Relaxed structures: Fd-3m ScNi2(110) on Pbam PbZrO3(100)

3 cells of ScNi2(110) on 1 of PbZrO3(100), with [1-1-2] along [001]; the film is strained by −0.3% and −2.2% in the plane and +1.2% along its normal. The learned potential PET-MAD placed the film on the substrate, for up to three pairs of terminations. DFT then relaxed up to 6 Å on each side of the interface, with the rest of the substrate held and the rest of the film rigid, and the same atoms of each slab alone.

The strained slab of Fd-3m ScNi2(110) alone (60 Ni and 30 Sc atoms), relaxed in r2SCAN+rVV10:
90
Lattice="8.193 0 0 0 11.8044 0 0 0 24" pbc="T T F"
Ni 6.828 1.75 6.631
Ni 2.437 1.937 6.632
Ni 1.366 5.685 6.631
Ni 5.168 5.872 6.632
Ni 4.097 9.62 6.631
Ni 7.899 9.807 6.632
Sc 0.612 0.316 7.576
Sc 0.459 3.371 7.576
Sc 3.343 4.251 7.576
Sc 3.19 7.306 7.576
Sc 6.074 8.186 7.576
Sc 5.921 11.24 7.576
Ni 4.632 1.844 7.746
Ni 7.363 5.779 7.746
Ni 1.901 9.713 7.746
Ni 5.998 3.811 7.767
Ni 0.536 7.746 7.767
Ni 3.267 11.681 7.767
Ni 2.59 1.843 8.922
Ni 6.676 1.844 8.921
Ni 1.214 5.779 8.921
Ni 5.32 5.778 8.922
Ni 3.945 9.714 8.921
Ni 8.052 9.713 8.922
Sc 4.647 0.363 10.129
Ni 0.536 1.844 10.118
Sc 4.617 3.324 10.13
Ni 1.901 3.811 10.117
Sc 7.378 4.298 10.129
Ni 3.267 5.778 10.118
Sc 7.348 7.259 10.13
Ni 4.632 7.746 10.117
Sc 1.916 8.233 10.129
Ni 5.998 9.713 10.118
Sc 1.886 11.194 10.13
Ni 7.363 11.681 10.117
Ni 6.687 1.836 11.34
Ni 2.578 1.851 11.341
Ni 1.225 5.771 11.34
Ni 5.309 5.786 11.341
Ni 3.956 9.706 11.34
Ni 8.04 9.721 11.341
Sc 0.548 0.37 12.562
Ni 4.632 1.844 12.562
Sc 0.523 3.32 12.562
Ni 5.998 3.81 12.561
Sc 3.279 4.305 12.562
Ni 7.363 5.779 12.562
Sc 3.254 7.255 12.562
Ni 0.535 7.745 12.561
Sc 6.01 8.24 12.562
Ni 1.901 9.714 12.562
Sc 5.985 11.189 12.562
Ni 3.267 11.679 12.561
Ni 2.575 1.85 13.778
Ni 6.693 1.838 13.776
Ni 1.231 5.772 13.776
Ni 5.306 5.785 13.778
Ni 3.962 9.707 13.776
Ni 8.037 9.72 13.778
Sc 4.634 0.383 14.916
Sc 4.636 3.307 14.915
Sc 7.365 4.318 14.916
Sc 7.366 7.242 14.915
Sc 1.903 8.252 14.916
Sc 1.905 11.177 14.915
Ni 0.536 1.843 15.001
Ni 1.901 3.81 14.997
Ni 3.267 5.778 15.001
Ni 4.632 7.745 14.997
Ni 5.998 9.712 15.001
Ni 7.363 11.68 14.997
Ni 6.766 1.772 16.3
Ni 2.497 1.918 16.303
Ni 1.304 5.707 16.3
Ni 5.227 5.853 16.303
Ni 4.035 9.642 16.3
Ni 7.958 9.787 16.303
Ni 5.994 3.808 17.145
Ni 0.532 7.742 17.145
Ni 3.263 11.677 17.145
Ni 4.633 1.836 17.189
Ni 7.364 5.771 17.189
Ni 1.902 9.706 17.189
Sc 0.656 0.298 17.343
Sc 0.419 3.392 17.344
Sc 3.387 4.233 17.343
Sc 3.15 7.327 17.344
Sc 6.118 8.168 17.343
Sc 5.881 11.261 17.344
